Relaxed structures from a DFT study of the etch step (*N)SnF3 + H2O(g) → *NH + SnF3(OH)(g) (H2O breaking the last Sn-N back bond; once the site has reacted with 2 HF; Sn in place of the reacting Si atom; the site also has a dative bond to *NH; the site also has a dative bond to *NH2) on β-Si3N4(0001) with 6.0 NH2 and 6.0 NH per nm²

They can include metastable forms, forms that only their symmetry keeps from distorting, and reference structures, such as a clean host or a free molecule. Many lattices were held, and may come from another functional. Learned potentials proposed many of the starting structures, and made any amorphous part.

A slab (1 F, 43 H, 68 N, 44 Si and 1 Sn atoms), relaxed in r2SCAN+rVV10 with the first 60 atoms held:
157
Lattice="13.1581 0 0 -6.5791 11.3953 0 0 0 22.5" pbc="T T F"
H 10.907 0.976 6
H 6.859 1.361 6
H 1.971 1.461 6
H 4.328 4.775 6
H 0.28 5.159 6
H 8.55 5.26 6
H -2.251 8.573 6
H 6.859 8.958 6
H 1.971 9.058 6
H 4.546 1.866 6.36
H -0.657 2.727 6.36
H 9.269 3.005 6.359
H -2.033 5.664 6.36
H 5.922 6.525 6.36
H 2.689 6.803 6.359
H 4.546 9.463 6.36
H -0.657 10.323 6.36
H -3.89 10.602 6.359
N 8.772 0 7.197
Si 10.487 0.212 7.197
Si 7.731 1.379 7.197
Si 1.52 2.207 7.197
N -0.203 2.392 7.197
N 4.609 2.426 7.197
N 8.752 2.779 7.197
N 2.193 3.798 7.197
Si 3.908 4.011 7.197
Si 1.152 5.177 7.197
Si 8.099 6.006 7.197
N -1.97 6.225 7.197
N 6.376 6.191 7.197
N 2.173 6.577 7.197
N -4.386 7.597 7.197
Si -2.672 7.809 7.197
Si 7.731 8.975 7.197
Si 1.52 9.804 7.197
N -0.203 9.989 7.197
N 4.609 10.023 7.197
N -4.406 10.375 7.197
N 4.386 0 8.649
N 10.985 1.02 8.649
N 1.97 1.372 8.649
N 6.783 1.406 8.649
Si 5.059 1.591 8.649
Si -1.152 2.42 8.649
Si 9.251 3.586 8.649
N -2.193 3.799 8.649
N 4.406 4.818 8.649
N 0.203 5.205 8.649
N 8.549 5.171 8.649
Si -1.52 5.389 8.649
Si 5.427 6.218 8.649
Si 2.672 7.384 8.649
N 4.386 7.597 8.649
N -2.173 8.617 8.649
N 1.97 8.969 8.649
N 6.782 9.003 8.649
Si 5.059 9.188 8.649
Si -1.152 10.017 8.649
Si -3.908 11.183 8.649
N 8.765 0.014 10.125
Si 10.487 0.208 10.103
Si 7.73 1.402 10.106
Si 1.501 2.207 10.088
N -0.226 2.402 10.115
N 4.615 2.417 10.097
N 8.753 2.803 10.1
Si 3.916 4.005 10.113
Si 1.157 5.193 10.118
Si 8.085 6.001 10.1
N -1.948 6.214 10.097
N 6.363 6.195 10.088
N 2.183 6.595 10.101
N 8.774 7.582 10.128
Si -2.665 7.794 10.1
Si 7.739 8.965 10.094
Si 1.511 9.817 10.094
N -0.212 9.984 10.089
N 4.616 10.019 10.09
N -4.359 10.327 10.064
N 2.192 3.799 10.163
N 1.991 1.279 11.422
Si 5.053 1.575 11.55
Si 5.425 6.228 11.549
Si 2.677 7.43 11.548
N 1.962 8.997 11.547
Si -3.876 11.137 11.507
N 10.97 1.008 11.56
N 6.778 1.438 11.563
Si -1.179 2.408 11.587
Si 9.245 3.615 11.56
N -2.195 3.812 11.647
N 4.43 4.813 11.566
N 0.231 5.229 11.591
N 8.531 5.186 11.56
Si -1.496 5.394 11.565
N 4.395 7.616 11.636
N -2.171 8.603 11.551
N 6.804 9.037 11.552
Si 5.083 9.204 11.553
Si -1.146 9.988 11.55
N -2.17 11.37 11.638
N 4.436 2.427 12.915
N 8.745 2.741 12.942
N -2.03 6.265 12.933
N 6.438 6.266 12.918
N -0.154 9.993 12.938
N 4.565 10.068 12.934
N -4.436 10.396 12.947
Si 10.459 0.236 13.03
Si 7.719 1.378 13.015
Si 8.126 6.047 13.01
N 2.174 6.613 12.955
Si -2.678 7.844 13.023
Si 7.721 9.004 13.026
Si 1.54 9.809 13.019
N -0.314 2.38 13.065
Si 3.958 4.086 13.069
Si 1.152 5.25 13.075
N 8.749 0.008 13.167
Sn 1.662 2.09 13.215
N -4.384 7.641 13.175
N 2.275 3.99 13.364
H 9.504 2.673 13.625
H -2.451 5.635 13.618
H 2.928 6.591 13.64
H 6.088 6.933 13.607
H 4.191 9.429 13.636
H -0.542 10.618 13.642
H -0.584 3.167 13.657
H -3.739 10.425 13.691
H 4.547 1.889 13.769
N 6.712 1.363 14.432
N 0.116 5.177 14.45
N 8.678 5.214 14.418
N -2.231 8.73 14.433
N 6.722 8.923 14.433
N 2.104 9.015 14.446
N 10.815 1.103 14.479
H 8.405 4.248 14.536
N 4.563 4.879 14.463
H 5.54 5.107 14.564
H -0.598 5.883 14.563
H 1.772 8.079 14.633
H -1.248 8.874 14.619
H 6.098 9.705 14.582
H 11.773 1.36 14.667
H 6.292 2.246 14.7
F 2.199 1.262 14.887
H 7.17 0.96 15.24
H 10.342 0.75 15.3
H 4.107 4.644 15.332
H 0.585 4.962 15.319
H 8.619 5.733 15.284
H -2.733 8.474 15.272
H 7.244 8.725 15.278
H 2.084 9.589 15.278

A slab (2 F, 44 H, 68 N, 44 Si and 1 Sn atoms), relaxed in r2SCAN+rVV10 with the first 60 atoms held:
159
Lattice="13.1581 0 0 -6.5791 11.3953 0 0 0 22.5" pbc="T T F"
H 10.907 0.976 6
H 6.859 1.361 6
H 1.971 1.461 6
H 4.328 4.775 6
H 0.28 5.159 6
H 8.55 5.26 6
H -2.251 8.573 6
H 6.859 8.958 6
H 1.971 9.058 6
H 4.546 1.866 6.36
H -0.657 2.727 6.36
H 9.269 3.005 6.359
H -2.033 5.664 6.36
H 5.922 6.525 6.36
H 2.689 6.803 6.359
H 4.546 9.463 6.36
H -0.657 10.323 6.36
H -3.89 10.602 6.359
N 8.772 0 7.197
Si 10.487 0.212 7.197
Si 7.731 1.379 7.197
Si 1.52 2.207 7.197
N -0.203 2.392 7.197
N 4.609 2.426 7.197
N 8.752 2.779 7.197
N 2.193 3.798 7.197
Si 3.908 4.011 7.197
Si 1.152 5.177 7.197
Si 8.099 6.006 7.197
N -1.97 6.225 7.197
N 6.376 6.191 7.197
N 2.173 6.577 7.197
N -4.386 7.597 7.197
Si -2.672 7.809 7.197
Si 7.731 8.975 7.197
Si 1.52 9.804 7.197
N -0.203 9.989 7.197
N 4.609 10.023 7.197
N -4.406 10.375 7.197
N 4.386 0 8.649
N 10.985 1.02 8.649
N 1.97 1.372 8.649
N 6.783 1.406 8.649
Si 5.059 1.591 8.649
Si -1.152 2.42 8.649
Si 9.251 3.586 8.649
N -2.193 3.799 8.649
N 4.406 4.818 8.649
N 0.203 5.205 8.649
N 8.549 5.171 8.649
Si -1.52 5.389 8.649
Si 5.427 6.218 8.649
Si 2.672 7.384 8.649
N 4.386 7.597 8.649
N -2.173 8.617 8.649
N 1.97 8.969 8.649
N 6.782 9.003 8.649
Si 5.059 9.188 8.649
Si -1.152 10.017 8.649
Si -3.908 11.183 8.649
N 8.78 0 10.126
Si 10.496 0.197 10.104
Si 7.739 1.384 10.098
Si 1.512 2.195 10.128
N -0.226 2.409 10.112
N 4.624 2.42 10.09
N 8.75 2.794 10.092
Si 3.912 4.002 10.11
Si 1.158 5.179 10.11
Si 8.076 6.009 10.096
N -1.944 6.228 10.089
N 6.355 6.193 10.092
N 2.172 6.59 10.096
N 8.773 7.587 10.123
Si -2.667 7.805 10.1
Si 7.742 8.974 10.096
Si 1.509 9.804 10.101
N -0.213 9.986 10.091
N 4.625 10.014 10.094
N -4.362 10.341 10.074
N 2.192 3.79 10.15
N 1.943 1.288 11.51
N 6.803 1.408 11.548
Si 5.084 1.597 11.548
Si -1.239 2.445 11.509
Si 9.209 3.625 11.544
Si -1.502 5.408 11.549
Si 5.09 9.183 11.549
Si -3.88 11.159 11.521
N 4.408 0.001 11.638
N 10.99 0.999 11.578
N 10.922 3.838 11.596
N 4.389 4.82 11.56
N 0.221 5.181 11.581
N 8.507 5.192 11.557
Si 5.408 6.211 11.553
Si 2.671 7.404 11.552
N 4.388 7.605 11.633
N -2.176 8.613 11.552
N 1.954 8.974 11.554
N 6.808 9.028 11.554
Si -1.153 10.005 11.554
N 4.618 2.496 12.909
N 8.741 2.731 12.925
N -2.036 6.266 12.923
N 6.417 6.252 12.929
N 2.187 6.535 12.942
N -0.158 9.995 12.94
N 4.583 10.044 12.929
Si 10.453 0.185 13.033
Si 7.715 1.363 13.016
Si 8.106 6.048 13.011
Si -2.683 7.848 13.023
Si 7.722 9.003 13.033
Si 1.533 9.795 13.022
N -4.433 10.394 12.955
N -0.401 2.529 13.055
Si 3.918 4.045 13.051
Si 1.179 5.164 13.051
N -4.388 7.633 13.173
N 2.175 11.392 13.161
N 2.225 3.835 13.342
Sn 1.612 1.867 13.447
H -0.443 3.483 13.455
H -2.457 5.633 13.604
H 2.949 6.5 13.621
H 6.059 6.912 13.619
H 4.243 9.407 13.649
H -0.522 10.648 13.632
H 4.357 1.872 13.675
H -1.022 2.022 13.715
H 9.418 2.837 13.673
H -3.745 10.442 13.707
N 6.753 1.302 14.439
N 4.416 4.945 14.439
N 0.098 5.108 14.399
N 8.659 5.202 14.42
N -2.235 8.719 14.433
N 6.733 8.919 14.446
N 2.108 8.985 14.43
N 10.948 0.96 14.498
H -0.588 5.845 14.499
F 3.088 1.21 14.615
H 8.24 4.297 14.594
H 5.399 5.131 14.574
H 1.802 8.039 14.605
H -1.262 8.912 14.618
H 6.191 9.751 14.643
H 6.097 2.034 14.664
H 11.833 0.711 14.936
F 0.58 0.942 14.886
H 10.235 1.144 15.188
H 7.169 0.893 15.263
H 3.968 4.643 15.294
H 0.526 4.857 15.28
H 8.645 5.765 15.261
H -2.756 8.522 15.275
H 7.273 8.676 15.269
H 2.134 9.539 15.275

A slab (3 F, 45 H, 68 N, 44 Si and 1 Sn atoms), relaxed in r2SCAN+rVV10 with the first 60 atoms held:
161
Lattice="13.1581 0 0 -6.5791 11.3953 0 0 0 22.5" pbc="T T F"
H 10.907 0.976 6
H 6.859 1.361 6
H 1.971 1.461 6
H 4.328 4.775 6
H 0.28 5.159 6
H 8.55 5.26 6
H -2.251 8.573 6
H 6.859 8.958 6
H 1.971 9.058 6
H 4.546 1.866 6.36
H -0.657 2.727 6.36
H 9.269 3.005 6.359
H -2.033 5.664 6.36
H 5.922 6.525 6.36
H 2.689 6.803 6.359
H 4.546 9.463 6.36
H -0.657 10.323 6.36
H -3.89 10.602 6.359
N 8.772 0 7.197
Si 10.487 0.212 7.197
Si 7.731 1.379 7.197
Si 1.52 2.207 7.197
N -0.203 2.392 7.197
N 4.609 2.426 7.197
N 8.752 2.779 7.197
N 2.193 3.798 7.197
Si 3.908 4.011 7.197
Si 1.152 5.177 7.197
Si 8.099 6.006 7.197
N -1.97 6.225 7.197
N 6.376 6.191 7.197
N 2.173 6.577 7.197
N -4.386 7.597 7.197
Si -2.672 7.809 7.197
Si 7.731 8.975 7.197
Si 1.52 9.804 7.197
N -0.203 9.989 7.197
N 4.609 10.023 7.197
N -4.406 10.375 7.197
N 4.386 0 8.649
N 10.985 1.02 8.649
N 1.97 1.372 8.649
N 6.783 1.406 8.649
Si 5.059 1.591 8.649
Si -1.152 2.42 8.649
Si 9.251 3.586 8.649
N -2.193 3.799 8.649
N 4.406 4.818 8.649
N 0.203 5.205 8.649
N 8.549 5.171 8.649
Si -1.52 5.389 8.649
Si 5.427 6.218 8.649
Si 2.672 7.384 8.649
N 4.386 7.597 8.649
N -2.173 8.617 8.649
N 1.97 8.969 8.649
N 6.782 9.003 8.649
Si 5.059 9.188 8.649
Si -1.152 10.017 8.649
Si -3.908 11.183 8.649
N 8.783 0.002 10.124
Si 10.5 0.198 10.109
Si 7.743 1.384 10.096
Si 1.497 2.215 10.113
N -0.23 2.399 10.125
N 4.602 2.411 10.09
N 8.755 2.789 10.087
Si 3.917 4.005 10.108
Si 1.156 5.183 10.114
Si 8.076 6.009 10.097
N -1.947 6.233 10.08
N 6.356 6.194 10.089
N 2.179 6.584 10.093
N 8.774 7.587 10.113
Si -2.667 7.807 10.1
Si 7.738 8.965 10.096
Si 1.51 9.807 10.101
N -0.213 9.995 10.089
N 4.63 10.016 10.095
N -4.371 10.349 10.083
N 2.195 3.78 10.155
N 6.809 1.423 11.547
Si 5.099 1.611 11.549
Si -1.257 2.469 11.531
Si 9.205 3.627 11.537
N 8.493 5.181 11.549
Si -1.503 5.424 11.541
Si 2.672 7.409 11.55
N -2.181 8.617 11.545
N 1.952 8.978 11.549
N 6.804 9.01 11.548
N 4.413 0.024 11.617
H 0.858 0.724 11.639
N 11.006 1 11.584
N 1.767 1.211 11.588
N 10.911 3.857 11.569
N 4.399 4.813 11.551
N 0.217 5.191 11.569
Si 5.412 6.207 11.555
N 4.389 7.6 11.63
Si 5.088 9.177 11.553
Si -1.154 10.003 11.551
Si -3.838 11.098 11.552
N 4.578 2.48 12.904
N 8.748 2.729 12.915
N 6.412 6.216 12.935
N -2.012 6.283 12.909
N 2.175 6.558 12.936
N -0.159 10.011 12.931
N 4.571 10.038 12.925
N -4.329 10.242 12.918
Si 10.458 0.184 13.043
Si 7.722 1.367 13.019
Si 3.902 4.043 13.035
Si 8.102 6.007 13.021
Si -2.696 7.845 13.036
Si 7.728 8.944 13.026
Si 1.532 9.797 13.022
N -0.476 2.606 13.103
Si 1.165 5.193 13.052
N 8.764 7.581 13.141
N 8.756 -0.001 13.155
N 2.214 3.854 13.246
H -0.554 3.577 13.455
H 4.285 1.841 13.645
H -2.349 5.656 13.637
H 2.924 6.528 13.63
H 6.047 6.857 13.64
H -0.523 10.647 13.639
H 9.365 2.912 13.699
H 4.269 9.405 13.663
Sn 1.465 2.046 13.832
H -1.124 2.101 13.751
H -4.087 10.724 13.78
F 0.447 0.377 14.222
N 6.747 1.317 14.431
N 4.381 4.925 14.437
N 0.123 5.146 14.411
N 8.658 5.177 14.431
N 6.746 8.89 14.437
N 2.088 8.991 14.435
N 10.941 0.966 14.509
N -2.174 8.497 14.533
F 3.021 1.039 14.559
H 6.079 2.046 14.634
H 5.359 5.091 14.624
H -0.513 5.9 14.62
H 1.771 8.051 14.626
H -1.193 8.739 14.582
H 8.189 4.326 14.707
H 6.283 9.761 14.663
H 11.812 0.666 14.938
H -2.718 9.24 14.949
H 10.226 1.151 15.197
H 0.437 4.622 15.222
H 8.813 5.78 15.23
H 7.262 8.564 15.247
H 7.154 0.926 15.268
H 3.87 4.673 15.274
H 2.126 9.552 15.275
F 0.959 2.691 15.631

A slab (3 F, 45 H, 68 N, 44 Si and 1 Sn atoms), relaxed in r2SCAN+rVV10 with the first 60 atoms held:
161
Lattice="13.1581 0 0 -6.5791 11.3953 0 0 0 22.5" pbc="T T F"
H 10.907 0.976 6
H 6.859 1.361 6
H 1.971 1.461 6
H 4.328 4.775 6
H 0.28 5.159 6
H 8.55 5.26 6
H -2.251 8.573 6
H 6.859 8.958 6
H 1.971 9.058 6
H 4.546 1.866 6.36
H -0.657 2.727 6.36
H 9.269 3.005 6.359
H -2.033 5.664 6.36
H 5.922 6.525 6.36
H 2.689 6.803 6.359
H 4.546 9.463 6.36
H -0.657 10.323 6.36
H -3.89 10.602 6.359
N 8.772 0 7.197
Si 10.487 0.212 7.197
Si 7.731 1.379 7.197
Si 1.52 2.207 7.197
N -0.203 2.392 7.197
N 4.609 2.426 7.197
N 8.752 2.779 7.197
N 2.193 3.798 7.197
Si 3.908 4.011 7.197
Si 1.152 5.177 7.197
Si 8.099 6.006 7.197
N -1.97 6.225 7.197
N 6.376 6.191 7.197
N 2.173 6.577 7.197
N -4.386 7.597 7.197
Si -2.672 7.809 7.197
Si 7.731 8.975 7.197
Si 1.52 9.804 7.197
N -0.203 9.989 7.197
N 4.609 10.023 7.197
N -4.406 10.375 7.197
N 4.386 0 8.649
N 10.985 1.02 8.649
N 1.97 1.372 8.649
N 6.783 1.406 8.649
Si 5.059 1.591 8.649
Si -1.152 2.42 8.649
Si 9.251 3.586 8.649
N -2.193 3.799 8.649
N 4.406 4.818 8.649
N 0.203 5.205 8.649
N 8.549 5.171 8.649
Si -1.52 5.389 8.649
Si 5.427 6.218 8.649
Si 2.672 7.384 8.649
N 4.386 7.597 8.649
N -2.173 8.617 8.649
N 1.97 8.969 8.649
N 6.782 9.003 8.649
Si 5.059 9.188 8.649
Si -1.152 10.017 8.649
Si -3.908 11.183 8.649
N 8.778 0 10.119
Si 10.495 0.195 10.103
Si 7.738 1.382 10.095
N -0.228 2.407 10.118
N 4.622 2.42 10.088
N 8.749 2.789 10.087
Si 3.913 3.997 10.103
Si 1.165 5.174 10.102
Si 8.081 6.012 10.095
N -1.946 6.227 10.083
N 6.358 6.193 10.088
N 2.178 6.585 10.094
N -4.383 7.59 10.117
Si -2.666 7.807 10.101
Si 7.744 8.977 10.095
Si 1.503 9.809 10.097
N -0.216 9.988 10.091
N 4.628 10.015 10.095
N -4.372 10.356 10.078
Si 1.507 2.173 10.163
N 2.194 3.781 10.185
N 6.801 1.411 11.544
Si 5.083 1.584 11.539
Si -1.253 2.441 11.507
Si 9.203 3.618 11.537
N 8.499 5.18 11.549
Si -1.515 5.403 11.536
Si 5.42 6.227 11.547
Si 2.677 7.423 11.536
N 1.95 8.982 11.547
N 6.809 9.005 11.55
Si -3.89 11.164 11.538
N 4.403 0.001 11.625
N 10.983 0.996 11.577
N 1.914 1.296 11.584
N 10.913 3.836 11.576
N 4.398 4.826 11.55
N 0.22 5.177 11.567
N 4.391 7.609 11.632
N -2.165 8.594 11.553
Si 5.096 9.19 11.554
Si -1.163 9.998 11.553
N 4.606 2.482 12.905
N 8.734 2.727 12.917
N 6.413 6.227 12.934
N -2.008 6.259 12.914
N 2.169 6.572 12.924
N -0.165 9.998 12.938
N 4.569 10.043 12.928
N -4.35 10.268 12.908
Si 10.448 0.186 13.036
Si 7.711 1.36 13.013
Si 3.994 4.051 13.027
Si 1.128 5.248 13.035
Si 8.108 6.01 13.017
Si -2.685 7.827 13.035
Si 7.736 8.953 13.023
Si 1.527 9.795 13.021
N -0.461 2.565 13.075
N 8.773 7.582 13.153
N 2.169 11.39 13.155
H -0.482 3.532 13.424
N 2.242 3.876 13.382
Sn 1.445 1.776 13.584
H 4.272 1.848 13.636
H -2.372 5.632 13.629
H 2.893 6.573 13.642
H 6.08 6.921 13.608
H -0.514 10.667 13.626
H -1.119 2.092 13.74
H 9.378 2.875 13.686
H 4.275 9.407 13.666
H -3.878 10.578 13.751
F 0.369 0.291 14.342
N 6.742 1.298 14.431
H 2.216 3.916 14.412
N 4.438 4.919 14.449
N 0.161 5.171 14.434
N 8.656 5.172 14.427
N 6.739 8.854 14.428
N 2.087 8.989 14.439
F 3.048 1.022 14.504
N 10.921 0.991 14.496
H 5.412 5.167 14.549
N -2.168 8.488 14.53
H 6.071 2.021 14.641
H -0.532 5.873 14.643
H -1.224 8.849 14.564
H 8.208 4.302 14.677
H 1.717 8.077 14.663
H 6.293 9.73 14.67
H 11.784 0.671 14.931
H -2.79 9.094 15.045
H 10.195 1.159 15.178
H 0.365 4.521 15.185
H 8.779 5.766 15.237
H 7.257 8.515 15.231
H 7.161 0.91 15.264
H 4.056 4.583 15.325
H 2.138 9.573 15.263
F 1.106 2.667 15.384

A slab (3 F, 45 H, 68 N, 44 Si and 1 Sn atoms), relaxed in r2SCAN+rVV10 with the first 60 atoms held:
161
Lattice="13.1581 0 0 -6.5791 11.3953 0 0 0 22.5" pbc="T T F"
H 10.907 0.976 6
H 6.859 1.361 6
H 1.971 1.461 6
H 4.328 4.775 6
H 0.28 5.159 6
H 8.55 5.26 6
H -2.251 8.573 6
H 6.859 8.958 6
H 1.971 9.058 6
H 4.546 1.866 6.36
H -0.657 2.727 6.36
H 9.269 3.005 6.359
H -2.033 5.664 6.36
H 5.922 6.525 6.36
H 2.689 6.803 6.359
H 4.546 9.463 6.36
H -0.657 10.323 6.36
H -3.89 10.602 6.359
N 8.772 0 7.197
Si 10.487 0.212 7.197
Si 7.731 1.379 7.197
Si 1.52 2.207 7.197
N -0.203 2.392 7.197
N 4.609 2.426 7.197
N 8.752 2.779 7.197
N 2.193 3.798 7.197
Si 3.908 4.011 7.197
Si 1.152 5.177 7.197
Si 8.099 6.006 7.197
N -1.97 6.225 7.197
N 6.376 6.191 7.197
N 2.173 6.577 7.197
N -4.386 7.597 7.197
Si -2.672 7.809 7.197
Si 7.731 8.975 7.197
Si 1.52 9.804 7.197
N -0.203 9.989 7.197
N 4.609 10.023 7.197
N -4.406 10.375 7.197
N 4.386 0 8.649
N 10.985 1.02 8.649
N 1.97 1.372 8.649
N 6.783 1.406 8.649
Si 5.059 1.591 8.649
Si -1.152 2.42 8.649
Si 9.251 3.586 8.649
N -2.193 3.799 8.649
N 4.406 4.818 8.649
N 0.203 5.205 8.649
N 8.549 5.171 8.649
Si -1.52 5.389 8.649
Si 5.427 6.218 8.649
Si 2.672 7.384 8.649
N 4.386 7.597 8.649
N -2.173 8.617 8.649
N 1.97 8.969 8.649
N 6.782 9.003 8.649
Si 5.059 9.188 8.649
Si -1.152 10.017 8.649
Si -3.908 11.183 8.649
N 8.778 0 10.119
Si 10.494 0.194 10.103
Si 7.738 1.382 10.095
N -0.228 2.408 10.117
N 4.622 2.419 10.088
N 8.749 2.789 10.087
Si 3.913 3.996 10.104
Si 1.164 5.174 10.103
Si 8.08 6.011 10.095
N -1.947 6.225 10.085
N 6.358 6.193 10.088
N 2.178 6.585 10.094
N 8.775 7.589 10.121
Si -2.666 7.805 10.1
Si 7.744 8.98 10.097
Si 1.504 9.808 10.097
N -0.216 9.988 10.09
N 4.628 10.015 10.095
N -4.372 10.356 10.076
Si 1.507 2.174 10.163
N 2.193 3.781 10.186
N 6.8 1.409 11.543
Si 5.082 1.582 11.54
Si -1.251 2.437 11.507
Si 9.204 3.616 11.538
Si -1.515 5.401 11.54
Si 5.418 6.227 11.547
Si 2.677 7.422 11.536
N 1.951 8.981 11.546
Si -3.893 11.165 11.537
N 10.983 0.995 11.577
N 1.911 1.294 11.581
N 10.914 3.834 11.58
N 4.399 4.826 11.551
N 0.219 5.18 11.568
N 8.5 5.18 11.551
N 4.391 7.61 11.629
N -2.162 8.594 11.551
N 6.81 9.013 11.553
Si 5.096 9.191 11.554
Si -1.161 9.999 11.552
N -2.177 11.394 11.625
N 4.61 2.48 12.905
N 8.736 2.722 12.917
N 6.413 6.237 12.932
N -2.02 6.253 12.922
N 2.173 6.568 12.923
N -0.165 9.988 12.936
N 4.567 10.043 12.928
N -4.36 10.286 12.914
Si 10.445 0.185 13.036
Si 7.708 1.356 13.014
Si 3.993 4.047 13.028
Si 1.135 5.241 13.035
Si 8.105 6.015 13.014
Si -2.681 7.832 13.024
Si 7.737 8.962 13.026
Si 1.526 9.791 13.021
N -0.453 2.555 13.071
N -4.381 7.586 13.169
N 2.166 11.387 13.154
H -0.461 3.523 13.416
N 2.242 3.868 13.38
Sn 1.449 1.746 13.591
H 4.266 1.848 13.634
H -2.43 5.621 13.609
H 2.9 6.564 13.638
H 6.081 6.934 13.603
H -0.533 10.629 13.638
H -1.114 2.094 13.738
H 9.408 2.833 13.67
H 4.273 9.406 13.665
H -3.714 10.397 13.692
F 0.346 0.288 14.36
N 6.745 1.298 14.433
H 2.212 3.898 14.41
N 4.438 4.92 14.446
N 0.171 5.17 14.435
N 8.649 5.164 14.422
N -2.225 8.675 14.445
N 6.729 8.852 14.425
N 2.087 8.986 14.438
N 10.909 0.995 14.497
F 3.06 1.061 14.526
H 5.414 5.167 14.542
H 6.058 2.005 14.644
H 8.226 4.265 14.614
H -0.565 5.835 14.607
H -1.256 8.872 14.64
H 1.73 8.069 14.661
H 6.283 9.732 14.658
H 11.776 0.684 14.931
H 10.179 1.143 15.179
H 0.348 4.499 15.175
H 7.255 8.537 15.232
H 7.147 0.886 15.262
H 4.063 4.578 15.322
H 8.668 5.734 15.258
H -2.77 8.523 15.28
H 2.154 9.567 15.263
F 1.081 2.666 15.378

A slab (3 F, 45 H, 68 N, 44 Si and 1 Sn atoms), relaxed in r2SCAN+rVV10 with the first 60 atoms held:
161
Lattice="13.1581 0 0 -6.5791 11.3953 0 0 0 25" pbc="T T F"
H 10.907 0.976 6
H 6.859 1.361 6
H 1.971 1.461 6
H 4.328 4.775 6
H 0.28 5.159 6
H 8.55 5.26 6
H -2.251 8.573 6
H 6.859 8.958 6
H 1.971 9.058 6
H 4.546 1.866 6.36
H -0.657 2.727 6.36
H 9.269 3.005 6.359
H -2.033 5.664 6.36
H 5.922 6.525 6.36
H 2.689 6.803 6.359
H 4.546 9.463 6.36
H -0.657 10.323 6.36
H -3.89 10.602 6.359
N 8.772 0 7.197
Si 10.487 0.212 7.197
Si 7.731 1.379 7.197
Si 1.52 2.207 7.197
N -0.203 2.392 7.197
N 4.609 2.426 7.197
N 8.752 2.779 7.197
N 2.193 3.798 7.197
Si 3.908 4.011 7.197
Si 1.152 5.177 7.197
Si 8.099 6.006 7.197
N -1.97 6.225 7.197
N 6.376 6.191 7.197
N 2.173 6.577 7.197
N -4.386 7.597 7.197
Si -2.672 7.809 7.197
Si 7.731 8.975 7.197
Si 1.52 9.804 7.197
N -0.203 9.989 7.197
N 4.609 10.023 7.197
N -4.406 10.375 7.197
N 4.386 0 8.649
N 10.985 1.02 8.649
N 1.97 1.372 8.649
N 6.783 1.406 8.649
Si 5.059 1.591 8.649
Si -1.152 2.42 8.649
Si 9.251 3.586 8.649
N -2.193 3.799 8.649
N 4.406 4.818 8.649
N 0.203 5.205 8.649
N 8.549 5.171 8.649
Si -1.52 5.389 8.649
Si 5.427 6.218 8.649
Si 2.672 7.384 8.649
N 4.386 7.597 8.649
N -2.173 8.617 8.649
N 1.97 8.969 8.649
N 6.782 9.003 8.649
Si 5.059 9.188 8.649
Si -1.152 10.017 8.649
Si -3.908 11.183 8.649
N 8.783 0.001 10.127
Si 10.5 0.198 10.109
Si 7.743 1.384 10.096
Si 1.497 2.215 10.112
N -0.23 2.4 10.125
N 4.602 2.411 10.09
N 8.755 2.788 10.087
Si 3.917 4.005 10.108
Si 1.156 5.183 10.114
Si 8.076 6.009 10.097
N -1.945 6.234 10.08
N 6.355 6.194 10.09
N 2.179 6.584 10.093
N 8.774 7.587 10.114
Si -2.667 7.807 10.1
Si 7.739 8.965 10.096
Si 1.51 9.807 10.101
N -0.213 9.994 10.089
N 4.63 10.016 10.096
N -4.37 10.349 10.083
N 2.195 3.78 10.154
N 6.81 1.422 11.547
Si 5.1 1.61 11.55
Si -1.257 2.468 11.53
Si 9.205 3.627 11.537
N 8.492 5.18 11.548
Si -1.502 5.424 11.541
Si 2.672 7.409 11.55
N -2.181 8.617 11.546
N 1.952 8.978 11.55
N 6.804 9.01 11.547
N 4.414 0.023 11.618
H 0.859 0.724 11.638
N 11.007 0.999 11.584
N 1.768 1.211 11.587
N 10.911 3.857 11.567
N 4.399 4.813 11.551
N 0.218 5.191 11.569
Si 5.412 6.207 11.555
N 4.389 7.6 11.629
Si 5.088 9.177 11.553
Si -1.154 10.001 11.551
Si -3.837 11.098 11.552
N 4.58 2.481 12.905
N 8.748 2.73 12.915
N 6.411 6.216 12.935
N -2.011 6.283 12.911
N 2.175 6.558 12.936
N -0.159 10.01 12.931
N 4.572 10.039 12.925
N -4.329 10.242 12.919
Si 10.458 0.184 13.043
Si 7.722 1.367 13.02
Si 3.902 4.044 13.035
Si 8.102 6.007 13.02
Si -2.696 7.844 13.036
Si 7.728 8.944 13.026
Si 1.533 9.797 13.022
N -0.477 2.606 13.104
Si 1.165 5.193 13.052
N 8.764 7.581 13.138
N 8.756 -0.001 13.154
N 2.215 3.854 13.244
H -0.555 3.577 13.455
H 4.288 1.842 13.646
H -2.35 5.655 13.637
H 2.924 6.528 13.63
H 6.048 6.857 13.64
H -0.525 10.642 13.642
H 9.359 2.919 13.701
H 4.271 9.405 13.663
Sn 1.465 2.047 13.831
H -1.125 2.099 13.751
H -4.09 10.727 13.78
F 0.447 0.379 14.224
N 6.75 1.318 14.434
N 4.381 4.925 14.437
N 0.124 5.145 14.411
N 8.657 5.178 14.431
N 6.747 8.889 14.438
N 2.089 8.992 14.436
N 10.941 0.965 14.509
N -2.176 8.495 14.534
F 3.021 1.04 14.559
H 6.082 2.047 14.638
H 5.358 5.095 14.624
H -0.514 5.897 14.619
H 1.771 8.053 14.628
H -1.192 8.725 14.59
H 8.185 4.328 14.708
H 6.284 9.76 14.663
H 11.812 0.666 14.939
H -2.713 9.248 14.943
H 10.227 1.157 15.196
H 0.438 4.622 15.222
H 8.809 5.782 15.229
H 7.266 8.565 15.247
H 7.152 0.919 15.269
H 3.869 4.675 15.274
H 2.131 9.554 15.275
F 0.956 2.693 15.629
